Relaxed crystal structures

LiScSn (P63/mmc), relaxed in PBE:
{"group": "P6_3/mmc", "cell": {"a": 4.6, "c": 6.643}, "sites": [["Li", "2c", "1/3", "2/3", 0.25], ["Sc", "2a", 0, 0, 0], ["Sn", "2d", "1/3", "2/3", 0.75]]}
